Relaxed structures from a DFT study of N on O's site in amorphous InGaZnO4 (cooled at 270 K/ps)

They can include metastable forms and reference structures, such as a clean host or a free molecule. Learned potentials proposed many of the starting structures, and made any amorphous part.

A periodic cell (Ga24In24NO95Zn24, charge -1), relaxed in HSE06:
168
Lattice="13.0541 0 0 0 13.0541 0 0 0 13.0541" pbc="T T T"
O 11.21 4.264 0.219
O 9.781 2.013 0.32
O 4.368 11.836 0.293
In 4.742 6.873 0.45
O 10.009 11.779 0.481
O 7.21 10.315 0.661
O 9.625 8.2 0.785
Zn 3.746 3.427 0.989
Zn 6.709 4.615 1.013
O 0.32 12.198 1.028
In 2.516 12.654 0.971
O 0.077 2.406 1.132
O 2.204 10.027 1.166
Ga 11.293 2.696 1.272
O 4.761 9.238 1.261
In 9.13 10.134 1.348
Zn 9.482 0.354 1.373
O 8.775 4.89 1.385
Ga 0.432 10.162 1.532
O 3.076 1.606 1.656
Zn 6.656 1.712 1.734
O 6.291 6.348 1.744
Zn 12.281 6.994 1.712
O 0.396 5.29 1.942
In 5.58 11.094 1.911
Zn 9.357 6.685 1.982
O 3.095 7.042 1.959
O 5.677 3.333 2.066
Ga 3.19 8.872 2.204
O 12.961 8.609 2.414
O 5.776 0.129 2.522
O 11.089 0.633 2.57
O 2.846 4.236 2.605
Ga 12.624 12.772 2.65
O 8.31 1.212 2.677
In 1.566 2.482 2.786
Ga 2 5.851 2.75
O 3.198 12.111 2.867
O 10.984 3.305 3.001
Zn 9.176 4.229 3.137
O 11.016 6.394 3.116
O 10.002 10.011 3.185
Zn 4.099 0.74 3.334
O 0.054 11.068 3.292
Ga 6.637 6.436 3.508
Zn 4.569 3.891 3.602
O 6.862 10.936 3.583
O 0.74 0.638 3.769
In 12.404 4.769 3.792
O 8.436 6.117 3.758
O 3.367 9.067 3.959
In 11.92 9.34 4.009
Zn 1.806 11.993 4.124
In 9.958 1.547 4.159
O 6.318 8.089 4.182
In 7.09 13.048 4.169
O 1.068 6.171 4.316
O 3.644 2.307 4.377
O 5.196 5.609 4.372
O 0.717 3.25 4.585
O 9.082 12.652 4.645
Ga 9.474 10.879 4.714
O 9.068 3.348 4.822
Ga 6.68 9.712 4.935
In 10.014 6.494 5.141
In 4.491 7.66 5.149
Zn 13.03 1.608 5.409
Zn 2.259 9.624 5.44
O 5.268 12.766 5.416
O 6.929 1.83 5.451
O 0.415 8.893 5.487
O 11.161 10.921 5.548
O 11.481 5.107 5.615
O 10.809 8.358 5.556
Ga 1.218 7.193 5.818
O 8.279 9.985 5.795
O 11.202 1.442 5.917
O 2.371 11.477 5.889
O 5.208 9.639 6.039
In 2.588 2.934 6.067
Ga 7.897 3.224 6.197
O 2.822 7.932 6.31
O 3.221 4.878 6.356
Zn 5.07 5.014 6.359
Ga 5.56 1.182 6.458
Zn 4.374 11.41 6.47
Zn 10.831 12.536 6.527
Zn 12.057 9.576 6.718
O 1.338 1.253 6.844
O 6.829 4.549 6.78
O 8.948 6.896 6.87
Zn 9.32 8.772 6.922
O 5.403 6.936 7.053
O 4.283 2.251 7.194
Zn 1.153 12.327 7.189
O 9.303 0.334 7.315
In 12.492 4.708 7.311
O 0.748 6.395 7.399
O 12.324 12.312 7.736
Ga 10.344 1.829 7.774
O 8.936 3.094 7.8
O 1.256 3.691 7.819
In 7.262 6.384 7.844
Zn 2.434 5.37 8.044
O 6.251 0.713 8.13
In 5.01 8.789 8.069
O 4.796 10.899 8.315
O 11.704 3.022 8.351
O 12.5 9.17 8.471
Zn 7.942 12.925 8.467
Ga 1.23 2.029 8.597
O 9.681 9.712 8.633
O 7.009 8.421 8.749
O 1.919 11.638 8.771
O 11.819 5.66 9.083
Zn 12.974 7.222 9.092
In 4.766 1.68 9.172
O 3.39 8.535 9.219
Ga 12.037 12.9 9.45
O 10.527 0.911 9.512
Ga 8.481 3.667 9.499
Ga 8.076 9.687 9.53
O 7.528 5.22 9.56
In 1.758 9.77 9.583
Ga 11.228 9.763 9.636
O 7.423 11.423 9.57
O 2.768 1.844 9.65
O 0.444 0.908 9.847
O 3.049 5.49 9.826
Ga 11.64 4.081 9.946
Ga 5.573 11.399 9.85
O 8.007 2.082 10.419
O 11.703 11.359 10.447
In 2.442 12.793 10.393
N 0.938 8.061 10.505
O 4.71 12.937 10.474
Zn 2.767 7.254 10.583
O 5.217 3.021 10.656
O 9.98 3.747 10.717
O 11.123 8.552 11.044
O 12.927 3.631 11.127
In 3.526 4.133 11.219
Zn 7.326 6.066 11.304
O 8.412 9.179 11.305
O 5.516 10.178 11.273
O 2.33 10.886 11.297
In 10.043 1.652 11.359
Ga 6.743 2.687 11.634
O 9.254 6.23 11.8
Ga 12.835 8.33 11.907
O 11.86 0.73 12.007
Ga 9.679 7.959 11.998
In 0.607 1.894 12.097
O 2.146 0.574 12.243
O 6.376 7.447 12.203
Zn 5.206 0.109 12.337
O 7.552 4.205 12.288
O 3.445 7.848 12.268
Ga 6.777 9.233 12.253
In 3.676 9.893 12.446
In 11.854 11.784 12.526
O 2.04 3.674 12.603
Ga 9.483 4.616 12.692
O 6.439 1.39 12.86
In 0.197 4.802 12.903
O 4.617 4.81 12.894
O 12.606 6.798 12.881
O 12.561 9.86 12.983
